Relaxed structures: WTeS on Mo0.75W0.25Te2

In the stack, the two sheets are strained by up to about 3% to share a cell.

The stack (Mo9S13Te37W16), relaxed in r2SCAN+rVV10:
75
Lattice="12.176 0 0 -6.088 10.5447 0 0 0 24.5671" pbc="T T F"
Te 2.028 0.002 6.991
Te -1.013 1.757 6.992
Te 5.073 1.757 6.99
Te 2.028 3.513 6.992
Te 8.116 3.516 6.992
Te -1.014 5.272 6.99
Te 5.075 5.272 6.992
Te 2.028 7.032 6.992
Te 8.116 7.028 6.992
Te -1.013 8.787 6.992
Te 5.073 8.787 6.99
Te 2.029 10.543 6.992
Mo 6.086 0.004 8.797
Mo 3.047 1.759 8.796
W 9.131 1.757 8.797
Mo -0.002 3.518 8.797
Mo 6.087 3.512 8.796
Mo -3.04 5.271 8.797
W 3.044 5.272 8.799
Mo -0.001 7.027 8.798
Mo 6.087 7.031 8.796
W -3.043 8.788 8.797
Mo 3.046 8.786 8.797
Mo 6.085 10.542 8.795
Te 2.027 0.005 10.597
Te 5.073 1.761 10.608
Te 11.158 1.756 10.602
Te 2.025 3.515 10.605
Te 8.117 3.516 10.608
Te -1.015 5.273 10.609
Te 5.078 5.27 10.606
Te -4.055 7.028 10.601
Te 2.029 7.029 10.607
Te -1.01 8.791 10.605
Te 5.074 8.783 10.6
Te 2.027 10.542 10.606
S 5.463 0.436 14.203
S 8.741 1.253 14.202
S -0.154 2.066 14.209
S 3.123 2.873 14.204
S 6.396 3.685 14.201
S -2.5 4.497 14.202
S 0.78 5.309 14.202
S 4.051 6.121 14.204
S 7.329 6.929 14.21
S -1.563 7.736 14.206
S 1.714 8.553 14.203
S 4.992 9.366 14.213
S -3.903 10.17 14.214
W 0.31 0.17 15.673
W 3.59 0.981 15.672
W 6.866 1.792 15.671
W 10.145 2.604 15.672
W 1.248 3.415 15.673
W 4.526 4.227 15.671
W 7.802 5.036 15.671
W -1.095 5.846 15.673
W 2.183 6.66 15.673
W 5.459 7.47 15.674
W -3.437 8.279 15.673
W -0.159 9.092 15.672
W 3.119 9.905 15.673
Te 5.461 0.441 17.556
Te 8.739 1.252 17.556
Te -0.158 2.062 17.556
Te 3.12 2.874 17.556
Te 6.398 3.685 17.556
Te -2.5 4.496 17.556
Te 0.778 5.307 17.556
Te 4.057 6.118 17.557
Te 7.335 6.929 17.557
Te -1.563 7.741 17.557
Te 1.715 8.552 17.556
Te 4.993 9.363 17.558
Te -3.905 10.174 17.557
